Relaxed structures from a DFT study of interstitial O in amorphous In-Zn oxide (In:Zn = 5:1)

They can include metastable forms and reference structures, such as a clean host or a free molecule. Learned potentials proposed many of the starting structures, and made any amorphous part.

A periodic cell (In60O103Zn12), relaxed in r2SCAN:
175
Lattice="13.2382 0 0 0 13.2382 0 0 0 13.2382" pbc="T T T"
O 7.375 2.044 0.189
In 13.133 12.172 0.171
In 11.092 1.736 0.333
Zn 7.268 8.119 0.285
O 5.866 6.724 0.537
O 12.565 8.432 0.501
In 9.425 10.644 0.491
Zn 7.952 0.182 0.592
O 2.676 6.021 0.616
In 2.437 10.171 0.568
In 5.335 1.876 0.686
In 5.668 11.075 0.758
O 11.257 11.484 1.022
O 10.207 3.484 1.066
O 10.677 6.159 1.075
In 4.041 7.616 1.075
O 1.319 3.386 1.222
O 6.034 13.085 1.238
In 3.281 4.202 1.329
In 0.744 7.039 1.355
O 12.497 0.728 1.541
O 9.517 0.784 1.621
In 1.458 1.352 1.6
O 7.849 4.765 1.7
O 2.181 8.453 1.658
O 4.521 9.672 1.685
O 7.669 10.965 1.714
O 0.878 11.062 1.717
O 3.601 2.122 1.928
O 10.032 9.275 2.009
In 12.14 9.787 2.022
In 8.383 2.742 2.148
Zn 9.716 7.359 2.201
O 7.771 7.826 2.266
O 13.151 5.539 2.439
In 11.151 4.681 2.575
In 6.521 6.09 2.559
In 11.039 12.866 2.701
O 6.409 2.093 2.844
O 4.461 4.696 3.113
O 4.825 7.333 3.076
O 0.131 8.381 3.236
In 8.258 9.673 3.254
In 6.135 13.233 3.326
O 1.544 0.316 3.352
O 12.21 11.321 3.596
O 12.384 3.343 3.698
In 4.408 2.732 3.835
O 9.588 3.397 3.822
O 10.082 6.179 3.779
O 11.974 8.309 3.779
In 4.638 9.382 3.766
In 1.118 11.481 3.81
In 0.752 4.607 4.09
O 5.088 11.472 4.108
O 2.685 9.98 4.254
O 10.262 0.475 4.392
O 9.54 10.828 4.403
O 4.543 0.786 4.538
O 2.029 6.381 4.626
O 6.704 9.384 4.627
O 2.275 3.186 4.702
In 4.122 6.138 4.678
O 6.731 5.855 4.826
In 11.116 2.276 4.895
In 1.461 8.454 4.88
In 8.81 4.982 4.996
Zn 11.393 6.873 5.128
O 7.255 13.064 5.108
In 11.401 10.118 5.199
In 1.416 1.198 5.257
Zn 3.696 12.341 5.272
O 0.254 10.047 5.564
O 12.909 5.682 5.69
Zn 6.574 7.696 5.677
O 4.511 8.021 5.652
O 1.843 12.317 5.657
In 9.307 12.437 5.705
O 12.694 1.177 5.795
O 5.058 3.107 5.922
In 6.353 11.127 5.85
In 5.798 1.121 6.247
O 7.881 3.576 6.229
O 10.869 8.427 6.215
Zn 6.258 4.54 6.543
O 10.144 5.589 6.514
O 3.694 5.458 6.715
In 1.567 5.968 6.817
O 11.235 11.614 6.825
O 2.784 1.35 6.907
In 3.149 3.365 6.891
O 4.962 12.484 6.851
O 10.915 2.844 6.965
O 1.669 8.059 7.027
O 7.795 7.809 7.086
O 8.082 11.213 7.077
In 0.79 11.169 7.201
O 1.051 3.973 7.289
In 11.933 4.675 7.321
O 9.586 0.532 7.375
In 3.691 8.789 7.449
O 5.49 9.927 7.473
In 11.779 0.673 7.612
In 8.871 2.5 7.627
In 9.796 7.35 7.62
O 6.953 1.277 7.92
O 2.625 10.577 8.172
O 0.34 12.951 8.15
O 6.245 5.336 8.287
O 11.957 6.723 8.324
In 7.436 9.434 8.303
In 10.977 10.522 8.59
In 8.081 12.758 8.591
In 2.225 0.542 8.712
O 13.02 9.986 8.82
In 4.68 11.518 8.759
In 4.283 5.749 8.917
In 0.332 7.882 8.862
O 9.565 9.073 8.915
O 3.46 3.751 9.011
O 1.733 6.124 9.064
O 4.252 7.818 9.175
In 1.251 4.037 9.439
O 12.319 4.264 9.4
O 8.982 3.344 9.529
O 9.316 6.37 9.5
O 6.732 11.358 9.484
O 4.198 0.188 9.578
Zn 5.819 1.256 9.585
O 9.688 11.778 9.649
O 11.469 1.207 9.668
In 7.722 5.053 9.658
O 1.391 2.004 9.923
Zn 11.333 6.021 10.087
O 5.987 2.986 10.349
O 7.108 8.697 10.257
In 1.887 10.4 10.302
O 7.804 0.621 10.389
O 1.684 12.531 10.425
O 4.006 10.571 10.523
In 10.956 3.157 10.567
O 1.28 8.351 10.661
In 9.31 8.028 10.868
In 5.063 8.792 10.94
In 9.962 0.017 11.042
In 0.049 0.858 10.958
In 4.05 3.404 11.148
O 4.444 5.649 11.052
O 11.516 7.804 11.078
In 7.725 10.752 11.183
In 7.756 2.48 11.402
O 2.048 4.35 11.436
In 2.42 6.556 11.581
O 7.606 4.65 11.74
O 10.765 4.984 11.69
In 3.202 13.035 11.792
O 9.79 1.94 11.897
Zn 13.006 8.892 11.891
O 9.449 9.827 11.862
O 11.828 13.065 12.035
O 4.239 1.5 12.136
O 12.507 2.606 12.116
O 3.566 8.254 12.306
O 0.871 10.537 12.251
Zn 5.892 5.337 12.454
O 8.611 12.238 12.491
O 0.316 6.194 12.577
O 8.622 7.143 12.614
O 6.41 9.727 12.58
In 0.431 4.154 12.777
Zn 11.61 6.777 12.767
O 1.392 0.413 12.932
O 4.83 3.863 13.207
In 9.152 5.156 13.17
O 3.754 11.662 13.218

A periodic cell (In60O103Zn12), relaxed in HSE06:
175
Lattice="13.2382 0 0 0 13.2382 0 0 0 13.2382" pbc="T T T"
O 7.359 2.032 0.181
In 13.122 12.176 0.159
In 11.072 1.766 0.338
Zn 7.271 8.108 0.274
O 12.581 8.423 0.519
In 9.431 10.653 0.481
Zn 7.948 0.178 0.599
O 2.686 6.006 0.629
O 5.868 6.719 0.551
In 2.418 10.211 0.612
In 5.328 1.872 0.695
In 5.659 11.064 0.755
O 11.258 11.485 1.016
O 10.194 3.497 1.078
O 10.668 6.153 1.073
In 4.043 7.618 1.055
O 1.334 3.369 1.198
O 6.02 13.066 1.25
In 3.283 4.196 1.349
In 0.75 7.022 1.362
O 12.472 0.743 1.518
O 9.516 0.794 1.618
In 1.446 1.353 1.618
O 2.18 8.446 1.583
O 7.829 4.772 1.685
O 4.512 9.675 1.688
O 7.675 10.952 1.687
O 0.861 11.087 1.728
O 3.601 2.119 1.946
O 10.034 9.287 1.998
In 12.137 9.788 2.019
In 8.365 2.759 2.146
Zn 9.732 7.366 2.21
O 7.787 7.838 2.265
O 13.167 5.535 2.462
In 11.153 4.688 2.576
In 6.54 6.121 2.566
In 11.05 12.879 2.684
O 6.402 2.085 2.831
O 4.82 7.333 3.07
O 4.416 4.687 3.15
In 8.257 9.689 3.238
In 6.109 -0.001 3.326
O 0.119 8.381 3.262
O 1.494 0.327 3.368
O 12.196 11.315 3.587
O 12.354 3.372 3.729
In 4.39 2.73 3.849
O 9.563 3.392 3.822
O 10.098 6.166 3.779
O 11.988 8.322 3.772
In 4.623 9.386 3.765
In 1.097 11.482 3.823
In 0.731 4.614 4.134
O 5.073 11.472 4.121
O 2.657 9.961 4.215
O 10.288 0.464 4.384
O 9.525 10.809 4.421
O 4.55 0.794 4.545
O 6.698 9.401 4.604
O 2.245 3.176 4.714
In 4.097 6.159 4.672
O 2.015 6.395 4.656
O 6.771 5.867 4.809
In 11.096 2.279 4.903
In 1.446 8.464 4.903
In 8.825 4.98 5.002
Zn 11.391 6.882 5.138
O 7.25 13.059 5.084
In 11.396 10.127 5.201
In 1.389 1.195 5.277
Zn 3.696 12.361 5.292
O 4.51 8.031 5.648
O 0.249 10.064 5.572
O 12.914 5.69 5.724
Zn 6.589 7.709 5.658
O 1.838 12.312 5.651
In 9.304 12.44 5.688
O 12.678 1.206 5.824
In 6.349 11.128 5.845
O 5.057 3.082 5.935
In 5.822 1.109 6.239
O 7.899 3.584 6.238
O 10.879 8.443 6.219
Zn 6.265 4.52 6.545
O 10.137 5.627 6.515
O 3.711 5.446 6.706
In 1.588 5.972 6.838
O 11.21 11.617 6.811
O 2.743 1.354 6.92
O 10.896 2.887 6.944
In 3.146 3.357 6.889
O 4.976 12.488 6.851
O 1.685 8.06 7.032
O 7.798 7.847 7.083
O 8.067 11.236 7.069
In 0.813 11.157 7.214
O 9.594 0.547 7.346
O 1.079 3.988 7.291
In 11.911 4.703 7.33
In 3.708 8.78 7.46
O 5.493 9.937 7.478
In 11.778 0.651 7.614
In 8.88 2.504 7.628
In 9.791 7.381 7.615
O 6.968 1.263 7.908
O 0.345 12.936 8.149
O 2.632 10.561 8.18
O 6.278 5.293 8.309
O 11.959 6.741 8.338
In 7.444 9.458 8.302
In 10.986 10.525 8.572
In 8.118 12.761 8.586
In 2.222 0.541 8.728
O 13.005 9.975 8.789
In 4.697 11.519 8.76
In 4.323 5.71 8.916
In 0.34 7.89 8.86
O 9.567 9.095 8.915
O 3.462 3.745 9.007
O 1.713 6.126 9.069
O 4.285 7.771 9.144
In 1.253 4.037 9.424
O 12.317 4.266 9.391
O 8.992 3.351 9.519
O 9.317 6.404 9.494
O 6.755 11.382 9.488
O 4.195 0.175 9.563
Zn 5.826 1.238 9.561
O 9.746 11.815 9.617
O 11.476 1.227 9.651
In 7.765 5.065 9.669
O 1.377 2.001 9.923
Zn 11.331 6.032 10.091
O 7.102 8.721 10.245
In 1.923 10.398 10.327
O 7.859 0.633 10.368
O 5.974 2.93 10.387
O 1.697 12.528 10.44
O 4.031 10.526 10.49
In 10.957 3.16 10.561
O 1.284 8.367 10.652
In 0.024 0.866 10.936
In 9.327 8.046 10.866
In 5.071 8.76 10.905
In 9.962 0.012 11.048
O 4.454 5.599 11.042
O 11.511 7.805 11.104
In 4.054 3.392 11.155
In 7.686 10.746 11.199
In 7.759 2.468 11.402
O 2.049 4.345 11.416
In 2.439 6.523 11.582
O 7.609 4.634 11.732
O 10.743 4.976 11.678
In 3.162 13.055 11.833
O 9.802 1.936 11.893
Zn 13.031 8.882 11.908
O 9.412 9.835 11.862
O 11.846 13.033 11.991
O 12.5 2.607 12.117
O 4.2 1.503 12.165
O 3.617 8.168 12.258
O 0.892 10.54 12.267
Zn 5.89 5.315 12.474
O 8.602 12.237 12.482
O 0.325 6.165 12.596
O 8.615 7.136 12.582
O 6.395 9.725 12.58
In 0.458 4.13 12.761
Zn 11.623 6.76 12.774
O 1.383 0.405 12.97
O 4.816 3.849 13.224
In 9.147 5.165 13.165
O 3.752 11.639 13.191

A periodic cell (In60O103Zn12, charge -1, net moment 1 μB), relaxed in r2SCAN:
175
Lattice="13.2382 0 0 0 13.2382 0 0 0 13.2382" pbc="T T T"
O 7.343 2.035 0.194
Zn 7.248 8.139 0.189
In 13.018 12.179 0.188
In 11.078 1.72 0.316
O 3.731 11.715 0.36
O 5.869 6.712 0.502
O 12.636 8.452 0.534
In 9.432 10.563 0.507
Zn 7.954 0.19 0.598
In 5.311 1.815 0.706
O 2.664 6.049 0.72
In 5.765 11.102 0.853
O 10.201 3.475 1.013
O 10.67 6.164 1
In 4.053 7.607 1.089
O 11.198 11.447 1.097
O 1.348 3.438 1.384
In 3.344 4.207 1.38
In 0.75 7.07 1.388
O 6.104 13.097 1.363
In 2.632 10.408 1.514
O 12.462 0.712 1.593
O 9.487 0.82 1.641
O 7.861 4.764 1.569
In 1.402 1.4 1.656
O 4.656 9.597 1.721
O 7.75 10.922 1.755
O 0.697 11.083 1.769
O 3.631 2.118 1.994
In 8.379 2.785 2.122
O 7.789 7.905 2.132
O 2.206 8.396 2.073
O 10.107 9.203 2.108
In 12.159 9.734 2.122
Zn 9.678 7.291 2.172
O 13.114 5.519 2.345
In 11.167 4.629 2.491
In 6.576 6.119 2.465
In 10.948 12.872 2.692
O 6.446 2.15 2.91
O 4.895 7.333 3.107
O 4.469 4.707 3.161
In 8.311 9.634 3.307
O 1.54 0.409 3.406
In 6.237 0.093 3.481
O 12.436 3.214 3.532
O 12.925 8.286 3.493
O 10.317 6.176 3.718
O 2.663 10.52 3.681
O 12.087 11.354 3.684
O 9.665 3.38 3.788
In 4.763 9.371 3.802
In 4.517 2.759 3.922
In 0.766 4.526 3.931
In 0.889 11.726 3.929
O 5.222 11.435 3.997
In 1.616 8.64 4.313
O 7.488 6.105 4.35
O 10.306 0.433 4.452
O 1.907 6.389 4.459
O 4.537 0.788 4.631
Zn 11.819 7.033 4.632
O 9.572 10.657 4.573
In 3.983 6.239 4.673
O 6.731 9.284 4.699
In 11.204 2.237 4.845
O 2.266 3.249 4.761
Zn 3.662 12.17 4.978
In 9.07 4.956 5.05
O 7.41 12.804 5.053
In 1.515 1.268 5.316
O 3.569 8.455 5.324
In 11.503 10.128 5.316
O 12.815 5.537 5.497
O 0.437 10.098 5.479
Zn 7.036 7.557 5.573
O 1.892 12.406 5.726
O 12.78 1.193 5.824
O 5.733 6.137 5.776
In 9.348 12.364 5.752
O 11.103 8.262 5.943
In 6.382 11.105 5.861
O 4.923 3.162 6.068
O 7.875 3.676 6.22
In 1.298 6.198 6.589
In 5.039 1.089 6.733
Zn 6.238 4.495 6.714
O 10.121 5.471 6.739
O 4.804 12.242 6.716
O 3.399 5.745 6.844
O 10.906 2.768 6.913
In 3.008 3.631 6.917
O 11.289 11.591 6.895
O 2.836 1.529 6.974
O 8.048 7.806 7.099
O 8.081 11.142 7.152
In 0.843 11.159 7.227
In 11.948 4.62 7.294
O 1.526 8.091 7.299
O 9.574 0.49 7.417
O 0.96 4.241 7.388
In 3.558 8.757 7.445
O 5.474 9.775 7.435
In 8.785 2.453 7.542
In 10.066 7.396 7.539
In 11.797 0.721 7.631
O 6.84 1.214 7.812
O 0.361 12.954 8.177
O 12.109 6.729 8.29
In 7.455 9.368 8.274
O 2.62 10.585 8.265
O 6.185 5.301 8.471
In 7.995 12.757 8.556
In 2.2 0.628 8.748
In 4.617 11.458 8.731
In 11.039 10.63 8.759
O 9.712 9.081 8.873
O 13.052 10.058 8.874
O 3.386 3.8 9.036
In 4.21 5.817 9.002
O 4.285 0.309 9.062
In 0.389 7.885 9.089
O 4.228 7.908 9.225
O 12.27 4.258 9.398
O 8.956 3.322 9.46
O 9.418 6.425 9.464
O 6.631 11.405 9.5
Zn 5.877 1.209 9.648
In 1.22 4.132 9.555
In 7.838 5.124 9.607
O 1.76 6.175 9.582
O 11.448 1.179 9.697
O 9.587 11.775 9.711
O 1.215 2.068 9.83
Zn 11.36 6.01 10.038
O 7.124 8.778 10.255
O 7.779 0.646 10.37
O 5.917 2.92 10.417
In 1.757 10.532 10.368
O 1.767 12.691 10.495
In 10.92 3.16 10.551
O 3.93 10.775 10.671
In 9.372 8.058 10.82
O 1.284 8.518 10.839
In 9.893 0.067 11.045
In 0.03 0.9 11.023
In 5.001 8.927 10.971
O 4.401 5.588 11.108
O 11.572 7.799 11.057
In 7.749 10.785 11.142
In 4.016 3.357 11.178
In 7.717 2.524 11.408
O 2.065 4.173 11.598
In 2.412 6.554 11.614
O 7.602 4.671 11.68
O 10.751 4.996 11.65
O 9.736 1.995 11.887
Zn 12.908 9.039 11.932
O 9.485 9.839 11.852
O 0.381 10.812 11.986
O 4.27 1.344 12.115
In 3.126 12.908 12.055
O 11.711 13.234 12.144
O 12.504 2.651 12.163
O 3.632 8.168 12.339
Zn 5.875 5.312 12.413
O 8.6 7.164 12.522
O 8.599 12.224 12.516
O 0.352 6.175 12.618
O 6.399 9.807 12.572
Zn 11.671 6.756 12.729
In 0.448 4.148 12.904
O 1.336 0.43 13.022
In 9.152 5.181 13.094
O 4.835 3.806 13.222

A periodic cell (In60O102Zn12), relaxed in r2SCAN:
174
Lattice="13.2382 0 0 0 13.2382 0 0 0 13.2382" pbc="T T T"
O 7.348 2.042 0.177
In 13.019 12.171 0.181
In 11.071 1.712 0.298
Zn 7.223 8.099 0.307
O 3.712 11.687 0.338
O 12.64 8.424 0.545
In 9.425 10.559 0.489
Zn 7.945 0.189 0.572
O 5.859 6.668 0.599
In 5.322 1.82 0.704
O 2.661 6.039 0.733
In 5.74 11.08 0.833
O 10.185 3.464 1.004
O 10.671 6.137 1.013
In 4.042 7.592 1.105
O 11.192 11.439 1.093
O 6.099 13.079 1.345
O 1.313 3.464 1.363
In 3.33 4.196 1.356
In 0.756 7.019 1.354
In 2.606 10.388 1.508
O 12.443 0.713 1.585
O 9.476 0.804 1.63
In 1.338 1.423 1.672
O 7.882 4.766 1.669
O 4.633 9.574 1.729
O 7.719 10.863 1.732
O 0.687 11.08 1.773
O 3.619 2.136 1.975
In 8.389 2.754 2.127
Zn 9.657 7.278 2.14
O 2.172 8.37 2.092
O 10.074 9.184 2.065
In 12.14 9.724 2.114
O 7.759 7.805 2.305
O 13.054 5.592 2.44
In 11.132 4.625 2.51
In 6.531 6.024 2.59
In 10.944 12.864 2.694
O 6.433 2.134 2.877
O 4.484 4.722 3.163
O 4.901 7.336 3.177
In 8.316 9.636 3.306
O 1.542 0.418 3.407
In 6.247 0.071 3.464
O 12.425 3.203 3.519
O 12.816 8.362 3.602
O 10.191 6.176 3.749
O 2.648 10.492 3.684
O 12.091 11.36 3.685
O 9.664 3.39 3.784
In 4.724 9.392 3.818
In 4.508 2.742 3.883
In 0.734 4.522 3.948
In 0.89 11.731 3.935
O 5.206 11.435 4.017
In 1.573 8.636 4.319
O 10.295 0.437 4.447
O 1.871 6.396 4.457
O 4.555 0.785 4.62
In 3.949 6.24 4.644
O 9.596 10.639 4.551
O 2.272 3.253 4.741
Zn 11.743 7.006 4.659
O 6.717 9.278 4.699
In 11.197 2.236 4.85
O 6.929 5.819 4.775
In 8.969 4.95 5.033
Zn 3.664 12.186 5.008
O 7.425 12.778 5.031
In 1.524 1.271 5.326
O 3.576 8.42 5.339
In 11.535 10.072 5.288
O 12.787 5.537 5.524
Zn 7.114 7.576 5.483
O 0.455 10.108 5.505
In 9.371 12.336 5.743
O 1.893 12.415 5.733
O 12.787 1.194 5.817
In 6.381 11.109 5.87
O 4.96 3.198 5.99
O 11.022 8.246 5.966
O 7.901 3.534 6.143
Zn 6.318 4.483 6.546
In 1.329 6.182 6.575
In 5.088 1.101 6.696
O 10.04 5.45 6.732
O 3.578 5.745 6.683
O 4.817 12.26 6.734
O 10.921 2.764 6.922
In 3.058 3.632 6.875
O 11.314 11.559 6.878
O 2.893 1.533 6.969
O 7.957 7.759 7.097
O 8.089 11.12 7.141
In 0.814 11.177 7.249
O 1.031 4.248 7.347
In 11.905 4.645 7.291
O 1.524 8.064 7.286
O 9.592 0.458 7.414
O 5.457 9.779 7.428
In 8.813 2.416 7.544
In 3.535 8.783 7.453
In 11.806 0.713 7.622
In 9.998 7.368 7.557
O 6.853 1.198 7.807
O 0.381 12.982 8.194
O 6.234 5.356 8.254
O 12.054 6.722 8.3
In 7.429 9.358 8.281
O 2.602 10.591 8.272
In 8.003 12.732 8.554
In 11.004 10.585 8.726
In 4.62 11.453 8.744
In 2.237 0.627 8.751
O 9.65 9.054 8.873
O 13.025 10.037 8.869
O 3.432 3.844 8.982
In 4.291 5.813 8.963
O 4.295 0.29 9.117
In 0.36 7.881 9.066
O 4.234 7.883 9.198
O 8.952 3.312 9.448
O 12.288 4.25 9.374
In 1.245 4.13 9.511
O 1.76 6.175 9.523
O 9.363 6.401 9.485
O 6.648 11.362 9.489
Zn 5.89 1.209 9.641
In 7.785 5.08 9.563
O 11.456 1.176 9.684
O 9.591 11.759 9.701
O 1.271 2.075 9.849
Zn 11.334 6.005 10.046
O 5.953 2.964 10.346
O 7.107 8.731 10.258
O 7.769 0.635 10.363
In 1.783 10.513 10.394
In 10.929 3.154 10.533
O 1.778 12.681 10.508
O 3.949 10.712 10.655
O 1.272 8.491 10.824
In 9.322 8.021 10.852
In 9.898 0.045 11.035
In 0.031 0.88 10.981
In 5.013 8.88 10.972
O 4.473 5.597 11.067
O 11.539 7.786 11.074
In 4.059 3.376 11.157
In 7.732 10.752 11.151
In 7.728 2.521 11.391
O 2.111 4.211 11.56
O 10.748 4.981 11.65
In 2.415 6.555 11.555
O 7.603 4.681 11.671
O 9.476 9.822 11.837
O 9.741 1.978 11.866
Zn 12.897 9.019 11.93
O 0.41 10.778 12.011
O 4.299 1.364 12.098
O 12.502 2.627 12.129
In 3.111 12.954 12.083
O 11.72 13.216 12.127
O 3.639 8.121 12.338
Zn 5.89 5.334 12.441
O 8.589 12.21 12.504
O 0.351 6.148 12.599
O 8.593 7.17 12.615
O 6.397 9.753 12.593
Zn 11.665 6.737 12.736
In 0.465 4.116 12.828
O 1.325 0.447 13.036
In 9.144 5.16 13.109
O 4.842 3.815 13.213

A periodic cell (In60O103Zn12, charge -1, net moment 1 μB), relaxed in HSE06:
175
Lattice="13.2382 0 0 0 13.2382 0 0 0 13.2382" pbc="T T T"
O 4.819 3.808 0.009
O 7.329 2.022 0.199
Zn 7.262 8.144 0.171
In 13.011 12.182 0.172
In 11.057 1.73 0.304
O 3.698 11.657 0.32
O 5.881 6.722 0.51
In 9.44 10.596 0.494
Zn 7.938 0.177 0.614
O 12.681 8.434 0.553
In 5.306 1.826 0.732
O 2.683 6.035 0.715
In 5.738 11.087 0.843
O 10.206 3.478 1.027
O 10.671 6.154 0.999
In 4.059 7.598 1.08
O 11.204 11.461 1.089
O 1.335 3.434 1.344
In 3.326 4.194 1.401
In 0.782 7.024 1.369
O 6.071 13.075 1.367
In 2.61 10.387 1.521
O 12.431 0.739 1.582
O 9.483 0.82 1.633
O 7.852 4.764 1.555
In 1.342 1.422 1.691
O 4.638 9.591 1.728
O 7.747 10.92 1.722
O 0.693 11.095 1.753
O 3.622 2.118 2.012
In 8.378 2.793 2.121
O 7.825 7.928 2.127
O 2.202 8.374 2.061
O 10.122 9.229 2.077
In 12.175 9.738 2.112
Zn 9.721 7.316 2.174
O 13.124 5.552 2.413
In 11.176 4.638 2.496
In 6.633 6.172 2.457
In 10.96 12.885 2.683
O 6.442 2.133 2.901
O 4.906 7.316 3.1
O 4.373 4.68 3.206
In 8.326 9.669 3.284
O 1.487 0.426 3.423
In 6.218 0.08 3.477
O 12.419 3.249 3.573
O 12.893 8.357 3.556
O 10.327 6.176 3.72
O 2.627 10.499 3.669
O 12.098 11.365 3.672
O 9.653 3.387 3.785
In 4.762 9.359 3.8
In 4.512 2.744 3.929
In 0.89 11.725 3.931
In 0.742 4.552 4.001
O 5.19 11.42 4.012
In 1.605 8.643 4.323
O 10.317 0.433 4.438
O 7.467 6.08 4.364
O 1.907 6.415 4.495
O 4.556 0.787 4.641
O 9.594 10.639 4.566
In 3.981 6.24 4.668
Zn 11.807 7.046 4.67
O 6.74 9.295 4.667
O 2.212 3.24 4.797
In 11.185 2.241 4.852
In 9.075 4.959 5.048
Zn 3.664 12.178 5.006
O 7.438 12.734 4.977
In 1.484 1.265 5.34
O 3.576 8.464 5.325
In 11.531 10.123 5.298
O 12.83 5.57 5.549
O 0.449 10.12 5.502
Zn 7.059 7.578 5.561
O 1.887 12.414 5.718
In 9.361 12.352 5.727
O 12.759 1.206 5.842
O 5.752 6.13 5.75
In 6.388 11.1 5.849
O 11.102 8.29 5.977
O 4.914 3.141 6.072
O 7.9 3.675 6.22
In 1.334 6.196 6.618
In 5.024 1.083 6.75
Zn 6.248 4.47 6.7
O 10.132 5.505 6.718
O 4.831 12.242 6.715
O 3.421 5.716 6.83
O 10.902 2.796 6.903
In 3.002 3.619 6.913
O 11.275 11.589 6.872
O 2.822 1.524 6.985
O 8.053 7.835 7.097
O 8.075 11.151 7.143
In 0.85 11.17 7.241
In 11.939 4.644 7.307
O 1.549 8.08 7.318
O 9.579 0.498 7.382
O 0.967 4.252 7.399
In 3.565 8.768 7.45
O 5.48 9.783 7.438
In 8.795 2.452 7.536
In 10.059 7.41 7.548
In 11.793 0.72 7.629
O 6.848 1.195 7.788
O 0.373 12.965 8.182
O 12.096 6.75 8.322
In 7.46 9.382 8.273
O 2.623 10.594 8.256
O 6.22 5.257 8.474
In 8.029 12.756 8.544
In 11.035 10.626 8.722
In 4.637 11.459 8.724
In 2.209 0.631 8.77
O 13.035 10.062 8.85
O 9.705 9.091 8.887
O 4.292 0.308 9.033
O 3.388 3.804 9.029
In 4.258 5.779 8.988
In 0.391 7.904 9.081
O 4.247 7.856 9.184
O 8.966 3.326 9.441
O 12.267 4.257 9.394
In 1.225 4.13 9.54
O 9.406 6.442 9.468
O 6.651 11.442 9.5
Zn 5.907 1.194 9.621
In 7.863 5.117 9.621
O 1.718 6.172 9.61
O 11.448 1.193 9.679
O 9.632 11.8 9.685
O 1.218 2.066 9.842
Zn 11.357 6.019 10.051
O 7.092 8.801 10.239
O 7.815 0.666 10.34
In 1.798 10.542 10.383
O 5.907 2.873 10.452
In 10.908 3.165 10.536
O 1.797 12.7 10.525
O 3.958 10.7 10.608
In 9.389 8.069 10.824
O 1.292 8.542 10.815
In 4.994 8.883 10.934
In 9.886 0.064 11.042
In 13.236 0.909 10.992
O 4.421 5.559 11.094
O 11.563 7.807 11.094
In 4.027 3.354 11.193
In 7.7 10.781 11.154
In 7.713 2.509 11.422
O 2.082 4.165 11.575
O 10.735 4.984 11.641
In 2.432 6.516 11.596
O 7.608 4.649 11.678
O 9.736 1.993 11.875
Zn 12.946 9.033 11.946
O 9.419 9.838 11.863
O 0.407 10.818 11.99
O 12.486 2.644 12.144
In 3.064 12.969 12.141
O 11.713 13.232 12.122
O 4.236 1.363 12.165
O 3.653 8.11 12.314
Zn 5.878 5.297 12.438
O 8.596 7.15 12.496
O 8.582 12.234 12.497
O 0.361 6.135 12.628
O 6.376 9.805 12.571
Zn 11.688 6.747 12.742
In 0.466 4.109 12.852
O 1.297 0.453 13.065
In 9.155 5.183 13.091
